Relaxed point defects in ScHf3C4 (Pm-3m)

Each is one defect in a periodic cell, named by the atoms that it adds and removes. Nearby atoms may have rearranged, and its site needn't be the most stable one. Unless it was free, the lattice is the bulk crystal's, which may come from another functional.

Cu in place of one Sc atom (C32CuHf24Sc7), relaxed in r2SCAN:
64
Lattice="9.2817 0 0 0 9.2817 0 0 0 9.2817" pbc="T T T"
Cu 0 0 0
C 2.274 0 0
Sc 4.641 0 0
C 7.007 0 0
C 0 2.274 0
Hf 2.314 2.314 0
C 4.641 2.311 0
Hf 6.967 2.314 0
Sc 0 4.641 0
C 2.311 4.641 0
Sc 4.641 4.641 0
C 6.971 4.641 0
C 0 7.007 0
Hf 2.314 6.967 0
C 4.641 6.971 0
Hf 6.967 6.967 0
C 0 0 2.274
Hf 2.314 0 2.314
C 4.641 0 2.311
Hf 6.967 0 2.314
Hf 0 2.314 2.314
C 2.314 2.314 2.314
Hf 4.641 2.321 2.321
C 6.968 2.314 2.314
C 0 4.641 2.311
Hf 2.321 4.641 2.321
C 4.641 4.641 2.319
Hf 6.961 4.641 2.321
Hf 0 6.967 2.314
C 2.314 6.968 2.314
Hf 4.641 6.961 2.321
C 6.968 6.968 2.314
Sc 0 0 4.641
C 2.311 0 4.641
Sc 4.641 0 4.641
C 6.971 0 4.641
C 0 2.311 4.641
Hf 2.321 2.321 4.641
C 4.641 2.319 4.641
Hf 6.961 2.321 4.641
Sc 0 4.641 4.641
C 2.319 4.641 4.641
Sc 4.641 4.641 4.641
C 6.963 4.641 4.641
C 0 6.971 4.641
Hf 2.321 6.961 4.641
C 4.641 6.963 4.641
Hf 6.961 6.961 4.641
C 0 0 7.007
Hf 2.314 0 6.967
C 4.641 0 6.971
Hf 6.967 0 6.967
Hf 0 2.314 6.967
C 2.314 2.314 6.968
Hf 4.641 2.321 6.961
C 6.968 2.314 6.968
C 0 4.641 6.971
Hf 2.321 4.641 6.961
C 4.641 4.641 6.963
Hf 6.961 4.641 6.961
Hf 0 6.967 6.967
C 2.314 6.968 6.968
Hf 4.641 6.961 6.961
C 6.968 6.968 6.968

Cu in place of one Hf atom (C32CuHf23Sc8), relaxed in r2SCAN:
64
Lattice="9.2817 0 0 0 9.2817 0 0 0 9.2817" pbc="T T T"
Sc 0 0.012 0.012
C 2.309 0.011 0.011
C 6.973 0.011 0.011
Hf 2.304 2.32 0.012
C 4.641 2.32 0
Hf 6.978 2.32 0.012
Sc 0 4.629 0.012
C 2.309 4.629 0.011
C 6.973 4.629 0.011
Hf 2.324 6.961 -0.001
C 4.641 6.961 0.002
Hf 6.958 6.961 -0.001
Hf 2.304 0.012 2.32
C 4.641 0 2.32
Hf 6.978 0.012 2.32
Cu 0 2.32 2.32
C 2.347 2.32 2.32
Hf 4.641 2.32 2.32
C 6.935 2.32 2.32
Hf 2.304 4.629 2.32
C 4.641 4.64 2.32
Hf 6.978 4.629 2.32
C 0 4.699 2.32
Hf 0 6.961 2.32
C 2.323 6.961 2.32
Hf 4.641 6.961 2.32
C 6.958 6.961 2.32
C 0 9.223 2.32
Sc 0 0.012 4.629
C 2.309 0.011 4.629
C 6.973 0.011 4.629
Hf 2.304 2.32 4.629
C 4.641 2.32 4.64
Hf 6.978 2.32 4.629
Sc 0 4.629 4.629
C 2.309 4.629 4.629
Sc 4.641 4.642 4.642
C 6.973 4.629 4.629
C 0 6.961 4.643
Hf 2.324 6.961 4.642
C 4.641 6.961 4.639
Hf 6.958 6.961 4.642
Sc 4.641 9.281 4.642
C 0 2.32 4.699
Hf 2.324 -0.001 6.961
C 4.641 0.002 6.961
Hf 6.958 -0.001 6.961
Hf 0 2.32 6.961
C 2.323 2.32 6.961
Hf 4.641 2.32 6.961
C 6.958 2.32 6.961
C 0 4.643 6.961
Hf 2.324 4.642 6.961
C 4.641 4.639 6.961
Hf 6.958 4.642 6.961
Hf 0 6.961 6.961
C 2.321 6.961 6.961
Hf 4.641 6.961 6.961
C 6.96 6.961 6.961
C 0 9.279 6.961
C 0 2.32 9.223
Sc 4.641 4.642 9.281
C 0 6.961 9.279
Sc 4.641 9.281 9.281

Cu in place of one C atom (C31CuHf24Sc8), relaxed in r2SCAN:
64
Lattice="9.2817 0 0 0 9.2817 0 0 0 9.2817" pbc="T T T"
Cu 2.32 0 0
Sc 4.792 0 0
C 6.961 0 0
Sc 9.13 0 0
C 0.017 2.316 0
C 4.624 2.316 0
Hf 6.961 2.335 0
Hf 2.32 2.508 0
C 2.32 4.641 0
Sc 4.668 4.641 0
C 6.961 4.641 0
Sc 9.255 4.641 0
Hf 2.32 6.774 0
Hf 6.961 6.947 0
C 0.017 6.966 0
C 4.624 6.966 0
C 0.017 0 2.316
C 4.624 0 2.316
Hf 6.961 0 2.335
Hf 0.006 2.316 2.316
C 2.32 2.322 2.322
Hf 4.635 2.316 2.316
C 6.961 2.32 2.32
C 4.644 4.641 2.324
Hf 6.961 4.641 2.319
C 9.278 4.641 2.324
Hf 0.006 6.966 2.316
C 2.32 6.959 2.322
Hf 4.635 6.966 2.316
C 6.961 6.962 2.32
Hf 2.32 4.641 2.358
Hf 2.32 0 2.508
C 2.32 0 4.641
Sc 4.668 0 4.641
C 6.961 0 4.641
Sc 9.255 0 4.641
C 4.644 2.324 4.641
Hf 6.961 2.319 4.641
C 9.278 2.324 4.641
Hf 2.32 2.358 4.641
C 2.32 4.641 4.641
Sc 4.648 4.641 4.641
C 6.961 4.641 4.641
Sc 9.274 4.641 4.641
Hf 2.32 6.924 4.641
C 4.644 6.957 4.641
Hf 6.961 6.963 4.641
C 9.278 6.957 4.641
Hf 2.32 0 6.774
Hf 6.961 0 6.947
Hf 2.32 4.641 6.924
C 0.017 0 6.966
C 4.624 0 6.966
Hf 0.006 2.316 6.966
C 2.32 2.322 6.959
Hf 4.635 2.316 6.966
C 6.961 2.32 6.962
C 4.644 4.641 6.957
Hf 6.961 4.641 6.963
C 9.278 4.641 6.957
Hf 0.006 6.966 6.966
C 2.32 6.959 6.959
Hf 4.635 6.966 6.966
C 6.961 6.962 6.962
